Relaxed structures: In0.125Ga0.875As/In0.375Al0.625As0.4375P0.5625 on GaAs(001)

Each layer is strained to the substrate's lattice, and an alloy is one quasirandom cell.

A superlattice of the two layers (Al15As33Ga20In13P15), relaxed in r2SCAN:
96
Lattice="7.9917 0 0 0 7.9917 0 0 0 34.5305" pbc="T T T"
Ga 3.928 4.01 0.689
Ga 0.06 4.057 0.682
In 0.062 7.945 0.684
Ga 3.908 7.977 0.675
As 5.993 4.097 2.012
As 5.887 7.897 2.082
As 1.993 4.006 2.199
As 2.082 0.004 2.285
Ga 2.008 2.023 3.646
In 5.983 2.019 3.558
Ga 2.013 5.981 3.648
Ga 5.964 5.98 3.571
As 7.968 5.995 5.019
As 0.067 2.001 5.105
As 3.928 2.01 5.123
As 4.008 5.981 5.057
Ga 0.005 4.015 6.484
Ga 3.99 4.008 6.491
Ga 0.005 7.976 6.482
Ga 3.989 7.979 6.491
As 5.996 0.001 7.904
As 2.009 4.011 7.898
As 5.983 3.997 7.887
As 1.994 7.98 7.914
Ga 2.01 2.01 9.315
Ga 5.983 2.011 9.315
Ga 2.009 5.986 9.317
Ga 5.98 5.983 9.314
As 7.99 2.084 10.699
As 0.006 5.91 10.682
As 3.987 6.003 10.747
As 4.001 1.989 10.766
Ga 0.015 4.009 12.192
Ga 3.993 4.009 12.162
In 0.006 7.983 12.214
Ga 3.993 7.979 12.202
As 2.024 3.994 13.618
As 5.983 4.074 13.573
As 2.097 0.006 13.724
As 5.897 7.905 13.703
Ga 2.048 2.023 15.092
Ga 2.034 5.971 15.077
Ga 5.957 5.95 15.137
In 5.958 2.034 15.173
As 0.033 5.909 16.477
As 0.139 2.08 16.574
As 3.96 5.977 16.582
As 3.867 2 16.699
Al 0.124 4.017 18.018
Al 3.902 4.022 18.042
In 0.073 7.966 18.08
Al 3.938 7.955 18.054
As 6.01 4.006 19.257
P 5.882 7.977 19.363
P 2.014 4.026 19.498
P 2.133 7.966 19.598
Al 2.077 2.024 20.852
In 5.916 1.989 20.873
Al 2.036 5.971 20.914
In 5.965 5.998 20.91
As 0.104 1.979 22.262
P 0.105 6.006 22.263
P 3.885 2.094 22.383
P 3.897 5.898 22.376
In 0.026 4.035 23.829
Al 3.96 4.005 23.781
In 3.934 7.983 23.832
In 0.068 7.945 23.866
As 5.872 4.017 25.31
As 2.118 4.014 25.358
As 5.989 7.968 25.428
P 2.009 7.966 25.461
Al 2.031 1.971 26.7
Al 5.958 2.029 26.743
Al 2.029 6.011 26.78
Al 5.96 5.959 26.824
As 0.025 2.1 28.066
P 0.027 5.898 28.07
As 3.969 1.973 28.182
P 3.966 6.014 28.172
Al 0.096 4.042 29.532
Al 3.921 4.046 29.5
Al 3.966 7.938 29.59
In 0.034 7.96 29.565
As 5.983 4.023 30.774
P 5.895 7.965 30.92
P 2.036 4.013 30.956
P 2.102 7.979 31.073
Al 2.074 2.03 32.34
In 5.905 2.007 32.386
Al 2.034 5.964 32.367
In 5.951 5.982 32.457
As 0.105 2.098 33.766
P 0.129 5.9 33.753
P 3.87 2.01 33.898
P 3.852 5.983 33.882
